Relaxed structures from a DFT study of interstitial C at the asymmetric 52.2° grain boundary (3 -4 0)/(2 -11 10) (Σ75) in CsCl-type RuAl

They can include metastable forms and reference structures, such as a clean host or a free molecule. Learned potentials proposed many of the starting structures, and made any amorphous part.

The boundary with its guest (155 Al, 2 C and 155 Ru atoms), relaxed in r2SCAN:
312
Lattice="8.9491 0 0.003 -2.983 14.9152 0.0069 2.0955 -0.8724 31.6593" pbc="T T T"
Ru 1.49 7.461 0.005
Al -0.001 5.366 0.274
Al 2.979 5.363 0.259
Al 5.97 5.361 0.263
Ru 1.484 3.277 0.605
Ru 4.469 3.282 0.609
Ru 7.462 3.281 0.612
Al -0.014 1.192 0.908
Al 2.977 1.199 0.92
Al 5.971 1.2 0.919
Ru -1.493 14.021 1.185
Ru 1.489 14.022 1.175
Ru 4.467 14.018 1.184
Al -0.006 11.927 1.457
Al 2.991 11.931 1.484
Al 5.963 11.936 1.489
Ru -1.496 9.845 1.817
Ru 1.497 9.849 1.818
Ru 4.488 9.849 1.819
Al 5.969 7.749 2.085
Al 0 7.754 2.085
Al 3.009 7.754 2.08
Ru 4.48 5.644 2.344
Ru 1.506 5.66 2.344
Ru 7.455 5.654 2.354
Al -0.005 3.581 2.72
Al 2.963 3.567 2.704
Al 5.973 3.572 2.712
Ru 1.456 1.491 3.003
Ru 4.474 1.5 3.008
Ru 7.445 1.493 3.034
Al 0.001 14.333 3.266
Al 2.963 14.319 3.275
Al 5.934 14.312 3.264
Ru 1.466 12.226 3.539
Ru -1.479 12.233 3.556
Ru 4.471 12.232 3.586
Al -0.014 10.148 3.922
Al 3.022 10.16 3.926
Al 5.979 10.159 3.946
Ru 1.528 8.076 4.14
Ru 4.506 8.06 4.184
Ru 7.465 8.059 4.165
Al 5.956 5.947 4.405
Al 0.025 5.959 4.364
Al 3.03 5.954 4.397
Ru 1.48 3.888 4.825
Ru 4.455 3.857 4.794
Ru 7.45 3.877 4.838
Al 2.932 1.81 5.066
Al -0.034 1.826 5.163
Al 5.94 1.819 5.153
Ru -1.537 14.635 5.319
Ru 4.431 14.619 5.392
Ru 1.457 14.655 5.377
Al 0.005 12.527 5.635
Al 2.864 12.537 5.565
Al 6.047 12.525 5.6
Ru 1.513 10.444 5.991
Ru -1.48 10.456 6.078
Ru 4.525 10.488 6.11
Al 0.045 8.38 6.186
Al 3.056 8.382 6.232
Al 6.027 8.364 6.283
Ru 7.523 6.216 6.425
Ru 1.54 6.27 6.427
Ru 4.537 6.228 6.535
Al 5.891 4.133 6.877
Al 2.955 4.202 6.911
Al 0.029 4.143 6.968
Al 2.862 0.025 7.269
Al 8.891 0.045 7.325
Ru 1.467 2.122 7.342
Ru 4.297 2.152 7.324
Al 5.888 0.137 7.398
Ru 7.395 2.197 7.447
Ru 4.415 12.781 7.561
Ru -1.489 12.886 7.803
Ru 1.466 12.885 7.849
Al 0.073 10.751 8.058
Al 2.941 10.802 8.068
Al 0.123 6.545 8.341
Al 6.067 10.704 8.347
Al 3.028 6.508 8.376
Al 6.144 6.466 8.391
Ru 1.609 8.65 8.377
Ru 7.648 8.588 8.4
Ru 4.581 8.599 8.509
Ru 1.183 0.391 9.505
Ru 5.688 13.215 9.543
Ru 5.227 1.676 9.593
Al 2.73 2.595 9.637
Ru 0.183 3.197 9.632
C 3.073 9.275 9.575
Ru 3.235 13.842 9.553
Al 0.676 14.54 9.642
Al 7.667 1.078 9.739
Ru 4.255 4.717 9.661
Al 6.674 3.759 9.845
Al 1.516 5.289 10.33
Ru 7.808 6.032 10.33
Ru 2.922 7.491 10.589
Al 0.361 8.113 10.638
Al 5.356 6.857 10.718
Ru 6.856 8.945 10.707
Ru 1.959 10.242 10.839
Al 4.517 9.564 11.035
Al -0.493 10.887 11.119
Ru 6.063 11.575 11.201
Ru 1.189 12.823 11.293
Al 3.632 12.257 11.403
Al -1.278 13.654 11.472
Al 5.59 0.165 11.726
Ru 3.113 0.88 11.665
Ru 5.143 14.413 11.67
Al 0.634 1.632 11.765
Ru 7.083 2.252 11.911
Al 4.61 2.955 11.852
Ru 2.14 3.631 12.003
Al 8.571 4.311 12.161
Ru 6.045 5.005 12.283
Al 3.544 5.704 12.41
Ru 1.019 6.45 12.511
Al 7.455 7.168 12.649
Ru 4.954 7.85 12.867
Al 2.471 8.561 12.89
Ru 0.012 9.215 12.926
Al 6.51 9.896 13.18
Ru 4.016 10.612 13.208
Al 1.531 11.287 13.323
Ru -0.939 12.009 13.364
Al 5.538 12.683 13.548
Ru 3.061 13.399 13.579
Al 0.594 14.08 13.585
Ru 1.079 -0.118 13.706
Al 7.518 0.599 13.901
Ru 5.043 1.291 13.903
Al 2.568 1.96 13.966
Ru 9.048 2.657 14.078
Al 6.559 3.349 14.204
Ru 4.063 4.026 14.245
Al 1.571 4.735 14.353
Ru 8.022 5.438 14.489
Al 5.537 6.101 14.621
Ru 3.03 6.834 14.718
Al 0.535 7.542 14.833
Ru 7.002 8.212 14.984
Al 4.508 8.95 15.138
Ru 2.022 9.614 15.168
Al -0.457 10.307 15.272
Ru 6.012 11.011 15.411
Al 3.523 11.704 15.482
Ru 1.038 12.399 15.54
Al -1.443 13.099 15.649
Al 5.528 -0.428 15.83
Ru 5.025 13.797 15.78
Ru 3.047 0.262 15.879
Al 9.515 0.96 16.01
Ru 7.034 1.66 16.119
Al 4.549 2.356 16.177
Ru 2.06 3.049 16.248
Al 8.53 3.752 16.387
Ru 6.05 4.445 16.491
Al 3.565 5.109 16.521
Ru 1.07 5.848 16.675
Al 7.537 6.518 16.827
Ru 5.042 7.225 16.941
Al 2.535 7.958 17.038
Ru 0.05 8.621 17.17
Al 6.501 9.324 17.306
Ru 4.009 10.034 17.414
Al 1.514 10.71 17.455
Ru -0.976 11.402 17.581
Al 5.504 12.099 17.693
Ru 3.03 12.768 17.756
Al 0.554 13.461 17.758
Ru 6.993 14.178 17.953
Al 7.478 -0.021 18.074
Ru 5.012 0.66 18.081
Al 2.535 1.377 18.111
Ru 9.011 2.05 18.295
Al 6.541 2.773 18.336
Ru 4.056 3.448 18.451
Al 1.562 4.163 18.479
Ru 8.061 4.845 18.733
Al 5.601 5.499 18.769
Ru 3.118 6.21 18.792
Al 0.618 6.891 19.01
Ru 7.053 7.609 19.149
Al 4.528 8.356 19.249
Ru 2.027 9.054 19.376
Al -0.499 9.748 19.499
Ru 5.932 10.429 19.656
Ru 0.989 11.807 19.748
Al 3.462 11.105 19.807
Al 7.439 12.428 19.894
Al 2.482 13.894 19.933
Ru 2.929 -0.353 19.989
Ru 4.959 13.18 19.994
Al 9.35 0.405 20.187
Al 4.441 1.803 20.256
Ru 6.883 1.236 20.366
Ru 2.009 2.485 20.458
Al 8.565 3.172 20.54
Al 3.555 4.495 20.624
Ru 6.113 3.817 20.82
Al 2.717 7.203 20.941
Ru 1.216 5.114 20.952
Al 7.711 5.946 21.021
Ru 5.15 6.568 21.07
Ru 0.264 8.028 21.329
Al 6.556 8.77 21.329
Al 1.398 10.3 21.814
Al 0.405 12.982 21.92
Al 7.396 -0.481 22.017
Ru 3.818 9.343 21.998
Ru 7.89 10.863 22.027
Al 5.342 11.465 22.023
Ru 4.837 0.218 22.106
Ru 2.384 0.845 22.116
C 4.989 4.767 22.094
Ru 2.845 12.383 22.066
Ru 6.889 13.669 22.154
Ru 3.491 5.461 23.15
Al 2.005 3.355 23.312
Ru 6.463 5.41 23.282
Ru 0.424 5.471 23.259
Al 7.949 7.514 23.318
Al 1.928 7.593 23.268
Al 5.044 7.551 23.283
Al 5.131 3.257 23.591
Al 7.999 3.309 23.601
Ru 6.606 1.174 23.81
Ru 9.561 1.174 23.856
Ru 3.657 1.279 24.098
Ru 0.677 11.862 24.212
Ru 3.775 11.907 24.335
Ru 6.605 11.938 24.317
Al 2.184 13.923 24.261
Al -0.819 14.015 24.334
Al 5.21 14.035 24.39
Al 5.117 9.857 24.748
Al 8.044 9.917 24.691
Al 2.182 9.927 24.782
Ru 3.535 7.831 25.124
Ru 0.549 7.843 25.234
Ru 6.533 7.789 25.232
Al 2.045 5.695 25.376
Al 5.016 5.678 25.427
Ru 3.547 3.571 25.549
Al 8.027 5.68 25.473
Ru 9.552 3.603 25.581
Ru 6.559 3.615 25.668
Al 8.067 1.533 26.024
Al 2.025 1.534 26.059
Al 5.208 1.522 26.094
Ru 3.641 -0.56 26.267
Ru 6.615 -0.596 26.282
Ru 9.609 -0.576 26.34
Al 2.132 12.241 26.506
Al 8.106 12.234 26.496
Al 5.14 12.25 26.593
Ru 0.622 10.182 26.821
Ru 6.593 10.172 26.834
Ru 3.617 10.203 26.865
Al 2.116 8.113 27.254
Al 5.042 8.106 27.262
Al 8.047 8.1 27.295
Ru 0.607 6 27.494
Ru 3.566 5.999 27.475
Ru 6.544 5.984 27.519
Al 2.093 3.9 27.713
Al 5.05 3.9 27.733
Al 8.086 3.911 27.738
Ru 3.601 1.828 28.073
Ru 6.606 1.834 28.12
Ru 9.551 1.827 28.103
Al 2.138 -0.253 28.395
Al 5.109 -0.259 28.384
Al 8.072 -0.274 28.393
Ru 0.627 12.567 28.625
Ru 3.598 12.56 28.651
Ru 6.616 12.569 28.656
Al 2.099 10.487 28.947
Al 8.077 10.479 28.939
Al 5.11 10.492 28.955
Ru 0.617 8.406 29.305
Ru 3.592 8.415 29.315
Ru 6.566 8.4 29.315
Al 2.103 6.31 29.574
Al 5.064 6.305 29.579
Al 8.072 6.305 29.574
Ru 3.584 4.21 29.84
Ru 6.575 4.21 29.841
Ru 9.568 4.215 29.842
Al 2.109 2.124 30.17
Al 5.082 2.128 30.175
Al 8.078 2.133 30.203
Ru 3.606 0.041 30.475
Ru 6.583 0.037 30.484
Ru 9.565 0.039 30.474
Al 2.101 12.86 30.741
Al 5.095 12.86 30.739
Al 8.086 12.868 30.751
Ru 0.61 10.778 31.047
Ru 3.603 10.778 31.05
Ru 6.588 10.783 31.054
Al 2.102 8.699 31.396
Al 5.094 8.697 31.4
Al 8.073 8.693 31.385
Ru 0.604 6.585 31.659
Ru 6.582 6.598 31.655

The boundary with its guests taken out again (155 Al and 155 Ru atoms), relaxed in r2SCAN:
310
Lattice="8.9491 0 -0.005 -2.983 14.9152 0.0044 2.0884 -0.8499 31.5404" pbc="T T T"
Ru -1.492 7.458 0
Ru 1.489 7.461 0.006
Ru 4.46 7.459 -0.004
Al -0.002 5.367 0.266
Al 2.977 5.364 0.253
Al 5.971 5.361 0.253
Ru 1.483 3.279 0.606
Ru 4.468 3.285 0.609
Ru 7.462 3.284 0.611
Al -0.015 1.192 0.906
Al 2.977 1.2 0.918
Al 5.971 1.201 0.917
Ru -1.494 14.019 1.184
Ru 1.49 14.02 1.172
Ru 4.466 14.017 1.182
Al -0.005 11.925 1.455
Al 2.993 11.929 1.484
Al 5.962 11.934 1.491
Ru -1.495 9.844 1.828
Ru 1.498 9.847 1.826
Ru 4.49 9.849 1.828
Al -0.001 7.755 2.091
Al 3.011 7.755 2.082
Al 5.968 7.752 2.09
Ru 4.483 5.644 2.336
Ru 1.504 5.661 2.339
Ru 7.452 5.655 2.348
Al -0.007 3.582 2.724
Al 2.963 3.57 2.706
Al 5.971 3.572 2.715
Ru 1.454 1.491 2.997
Ru 4.472 1.5 3.002
Ru 7.444 1.493 3.03
Al 0 14.329 3.257
Al 2.964 14.317 3.267
Al 5.933 14.308 3.258
Ru 1.467 12.22 3.537
Ru -1.474 12.225 3.557
Ru 4.472 12.228 3.589
Al -0.005 10.146 3.94
Al 3.021 10.159 3.939
Al 5.981 10.16 3.965
Ru 1.536 8.074 4.146
Ru 4.504 8.064 4.196
Ru 7.463 8.063 4.176
Al 5.956 5.95 4.398
Al 0.016 5.96 4.352
Al 3.037 5.954 4.38
Ru 1.482 3.891 4.83
Ru 4.452 3.86 4.799
Ru 7.446 3.884 4.844
Al -0.038 1.825 5.15
Al 2.929 1.809 5.051
Al 5.938 1.821 5.141
Ru -1.538 14.632 5.306
Ru 4.427 14.615 5.384
Ru 1.455 14.655 5.362
Al 0.012 12.524 5.634
Al 2.855 12.544 5.558
Al 6.06 12.522 5.594
Ru 1.529 10.453 6.022
Ru -1.463 10.453 6.104
Ru 4.515 10.505 6.136
Al 0.071 8.377 6.182
Al 3.057 8.393 6.274
Al 6.012 8.376 6.303
Ru 7.523 6.224 6.424
Ru 1.539 6.252 6.395
Ru 4.531 6.225 6.517
Al 5.879 4.136 6.899
Al 2.956 4.211 6.945
Al 0.021 4.136 6.969
Al 2.862 0.013 7.244
Al 8.885 0.033 7.306
Ru 1.465 2.114 7.319
Ru 4.287 2.147 7.297
Al 5.878 0.134 7.375
Ru 7.388 2.19 7.422
Ru 4.408 12.753 7.54
Ru -1.482 12.881 7.794
Ru 1.481 12.868 7.848
Al 0.115 10.759 8.123
Al 2.981 10.706 8.204
Al 0.141 6.547 8.316
Al 6.128 6.511 8.362
Al 3.028 6.593 8.351
Ru 1.56 8.64 8.375
Ru 7.673 8.598 8.395
Al 6.073 10.695 8.358
Ru 4.609 8.611 8.518
Ru 1.176 0.403 9.474
Ru 4.272 4.723 9.549
Ru 5.687 13.226 9.511
Ru 3.241 13.858 9.519
Ru 5.23 1.687 9.559
Al 2.729 2.605 9.601
Ru 0.18 3.21 9.598
Al 0.682 14.572 9.602
Al 7.667 1.09 9.709
Al 6.675 3.772 9.813
Al 1.532 5.3 10.283
Ru 7.789 6.052 10.285
Ru 2.883 7.5 10.556
Al 0.364 8.141 10.612
Ru 1.948 10.25 10.623
Al 5.309 6.881 10.665
Ru 6.8 8.965 10.658
Al 4.379 9.548 10.888
Al -0.469 10.893 11.066
Ru 6.042 11.546 11.143
Ru 1.165 12.85 11.237
Al 3.595 12.229 11.327
Al -1.295 13.655 11.422
Ru 3.098 0.89 11.624
Ru 5.123 14.412 11.634
Al 5.573 0.174 11.685
Al 0.619 1.637 11.725
Al 4.599 2.963 11.806
Ru 7.07 2.259 11.873
Ru 2.123 3.638 11.959
Al 8.554 4.319 12.105
Ru 6.027 5.018 12.225
Al 3.524 5.712 12.335
Ru 0.998 6.45 12.463
Al 7.428 7.179 12.593
Ru 4.923 7.863 12.816
Al 2.435 8.59 12.789
Ru -0.023 9.224 12.876
Al 6.483 9.898 13.13
Ru 4.008 10.605 13.131
Al 1.521 11.278 13.211
Ru -0.953 12.01 13.299
Al 5.519 12.679 13.489
Ru 3.046 13.395 13.514
Al 0.58 14.086 13.531
Ru 1.062 -0.115 13.654
Al 7.497 0.608 13.862
Ru 5.027 1.3 13.858
Al 2.553 1.968 13.919
Ru 9.032 2.666 14.028
Al 6.54 3.36 14.16
Ru 4.049 4.036 14.186
Al 1.558 4.741 14.303
Ru 8.002 5.446 14.431
Al 5.519 6.108 14.571
Ru 3.01 6.848 14.644
Al 0.515 7.549 14.774
Ru 6.983 8.214 14.927
Al 4.488 8.953 15.089
Ru 2.004 9.619 15.088
Al -0.474 10.312 15.215
Ru 5.995 11.014 15.35
Al 3.507 11.701 15.412
Ru 1.024 12.397 15.461
Al -1.457 13.103 15.587
Ru 5.008 13.801 15.719
Al 5.51 -0.422 15.771
Ru 3.029 0.27 15.822
Al 9.494 0.968 15.955
Ru 7.013 1.674 16.08
Al 4.53 2.37 16.129
Ru 2.042 3.057 16.192
Al 8.511 3.759 16.327
Ru 6.033 4.452 16.454
Al 3.549 5.118 16.453
Ru 1.054 5.857 16.615
Al 7.522 6.522 16.768
Ru 5.027 7.223 16.898
Al 2.518 7.963 16.971
Ru 0.034 8.625 17.111
Al 6.479 9.33 17.239
Ru 3.988 10.035 17.356
Al 1.497 10.711 17.381
Ru -0.995 11.405 17.513
Al 5.484 12.103 17.623
Ru 3.01 12.771 17.684
Al 0.54 13.464 17.68
Ru 6.975 14.186 17.888
Al 7.457 -0.015 18.011
Ru 4.991 0.676 18.027
Al 2.518 1.392 18.053
Ru 8.99 2.061 18.243
Al 6.516 2.793 18.33
Ru 4.029 3.467 18.411
Al 1.554 4.173 18.412
Ru 8.06 4.847 18.666
Ru 3.114 6.208 18.726
Al 5.601 5.481 18.753
Al 0.609 6.892 18.948
Ru 7.039 7.621 19.079
Al 4.513 8.359 19.207
Ru 2.01 9.053 19.316
Al -0.518 9.752 19.436
Ru 5.914 10.433 19.583
Al 3.438 11.108 19.736
Ru 0.967 11.812 19.669
Al 7.418 12.434 19.816
Ru 2.914 -0.341 19.908
Ru 4.939 13.181 19.918
Al 2.463 13.897 19.856
Al 9.332 0.416 20.12
Al 4.441 1.842 20.215
Ru 6.872 1.221 20.305
Ru 1.995 2.525 20.399
Al 8.506 3.178 20.476
Al 3.658 4.523 20.654
Ru 6.089 3.821 20.918
Ru 1.236 5.106 20.883
Al 7.672 5.93 20.93
Al 2.728 7.19 20.877
Ru 5.154 6.571 20.986
Ru 0.247 8.019 21.257
Al 6.505 8.771 21.258
Al 1.362 10.299 21.728
Al 0.369 12.981 21.832
Al 7.355 -0.501 21.94
Ru 7.857 10.861 21.944
Al 5.308 11.466 21.941
Ru 4.796 0.213 22.023
Ru 2.35 0.845 22.031
Ru 3.765 9.348 21.993
Ru 2.807 12.384 21.983
Ru 6.861 13.668 22.068
Ru 3.428 5.46 23.024
Ru 0.364 5.473 23.146
Al 1.964 3.376 23.183
Ru 6.477 5.431 23.167
Al 5.009 7.478 23.191
Al 7.896 7.524 23.226
Al 1.909 7.56 23.18
Al 5.056 3.365 23.337
Al 7.922 3.312 23.418
Ru 6.555 1.203 23.693
Ru 9.519 1.19 23.748
Ru 3.629 1.318 24.002
Ru 0.649 11.881 24.12
Ru 3.75 11.924 24.245
Ru 6.572 11.957 24.223
Al 2.159 13.937 24.167
Al -0.848 14.038 24.236
Al 5.175 14.058 24.298
Al 2.158 9.935 24.642
Al 5.081 9.86 24.597
Al 8.016 9.935 24.572
Ru 3.506 7.846 25.024
Ru 0.514 7.847 25.117
Ru 6.498 7.819 25.146
Al 2.025 5.695 25.238
Al 4.98 5.678 25.267
Ru 3.522 3.566 25.406
Ru 9.5 3.618 25.438
Al 7.966 5.694 25.36
Ru 6.508 3.618 25.52
Al 1.977 1.549 25.948
Al 8.025 1.547 25.907
Al 5.182 1.527 25.983
Ru 6.582 -0.584 26.18
Ru 9.575 -0.561 26.235
Ru 3.61 -0.544 26.158
Al 8.075 12.246 26.392
Al 2.099 12.25 26.401
Al 5.108 12.262 26.49
Ru 0.591 10.187 26.698
Ru 3.585 10.211 26.743
Ru 6.554 10.18 26.711
Al 2.081 8.121 27.144
Al 5 8.118 27.161
Al 8.021 8.111 27.19
Ru 3.533 6.007 27.345
Ru 0.574 6.008 27.366
Ru 6.501 5.997 27.396
Al 2.056 3.911 27.576
Al 5.016 3.912 27.603
Al 8.042 3.925 27.602
Ru 3.565 1.843 27.952
Ru 9.511 1.846 27.985
Ru 6.57 1.851 28.004
Al 8.037 -0.258 28.285
Al 2.104 -0.237 28.283
Al 5.073 -0.246 28.275
Ru 0.593 12.578 28.512
Ru 3.565 12.571 28.54
Ru 6.583 12.58 28.545
Al 2.066 10.499 28.827
Al 5.074 10.501 28.836
Al 8.044 10.489 28.818
Ru 0.585 8.416 29.194
Ru 3.554 8.427 29.206
Ru 6.533 8.41 29.203
Al 2.069 6.319 29.452
Al 5.025 6.316 29.46
Al 8.037 6.316 29.451
Ru 3.547 4.222 29.713
Ru 6.539 4.224 29.716
Ru 9.532 4.227 29.713
Al 2.075 2.137 30.051
Al 5.044 2.142 30.058
Al 8.042 2.146 30.087
Ru 3.57 0.054 30.36
Ru 6.547 0.051 30.369
Ru 9.53 0.052 30.358
Al 2.066 12.87 30.625
Al 5.06 12.871 30.623
Al 8.052 12.879 30.635
Ru 0.575 10.787 30.931
Ru 3.569 10.786 30.933
Ru 6.554 10.792 30.936
Al 2.066 8.71 31.288
Al 5.06 8.707 31.289
Al 8.039 8.704 31.275
